Relaxed point defects in Pt3Co2Nb10 (Pnnm)

Each is one defect in a periodic cell, named by the atoms that it adds and removes. Nearby atoms may have rearranged, and its site needn't be the most stable one. Unless it was free, the lattice is the bulk crystal's, which may come from another functional.

One Co vacancy (Co7Nb40Pt12, net moment 1 μB), relaxed in r2SCAN:
59
Lattice="0 0 10.1901 9.805 0 -5.095 0 9.8591 5.095" pbc="T T T"
Nb 6.146 0.38 -2.585
Nb 9.446 3.72 -2.556
Nb 8.759 1.065 -2.54
Nb 6.664 3.163 -1.265
Nb 4.537 1.227 0
Pt 9.061 2.567 0
Nb 8.543 5.318 0
Nb 5.953 5.978 0
Nb 1.759 1.764 1.284
Nb 6.664 3.163 1.265
Nb 8.047 8.097 1.287
Nb 8.759 1.065 2.54
Pt 4.177 2.379 2.548
Co 2.329 4.272 2.55
Pt 4.9 4.926 2.55
Co 7.469 5.583 2.538
Nb 6.146 0.38 2.585
Nb 9.446 3.72 2.556
Pt 5.634 7.48 2.552
Nb 1.757 1.768 3.816
Nb 6.664 3.163 3.831
Nb 3.151 6.703 3.831
Nb 8.052 8.076 3.815
Co 7.252 0.662 5.095
Nb 4.545 1.224 5.095
Pt 9.091 2.556 5.095
Nb 3.831 3.874 5.095
Nb 1.244 4.543 5.095
Nb 8.538 5.314 5.095
Nb 5.945 5.98 5.095
Pt 0.723 7.298 5.095
Nb 5.284 8.639 5.095
Co 2.586 9.211 5.095
Pt 0.003 9.855 5.095
Pt 9.796 9.853 5.095
Nb 1.757 1.768 6.374
Nb 6.664 3.163 6.359
Nb 3.151 6.703 6.359
Nb 8.052 8.076 6.375
Pt 4.177 2.379 7.642
Co 2.329 4.272 7.64
Pt 4.9 4.926 7.64
Pt 5.634 7.48 7.639
Nb 1.068 8.8 7.625
Co 7.469 5.583 7.652
Nb 0.359 6.154 7.651
Nb 3.644 9.478 7.651
Nb 1.759 1.764 8.906
Nb 3.154 6.692 8.928
Nb 8.047 8.097 8.904
Nb 3.837 3.868 10.19
Nb 1.259 4.551 10.19
Pt 0.737 7.306 10.19
Nb 5.271 8.641 10.19
Co 2.56 9.206 10.19
Nb 3.154 6.692 11.453
Nb 0.359 6.154 12.729
Nb 3.644 9.478 12.729
Nb 1.068 8.8 12.755
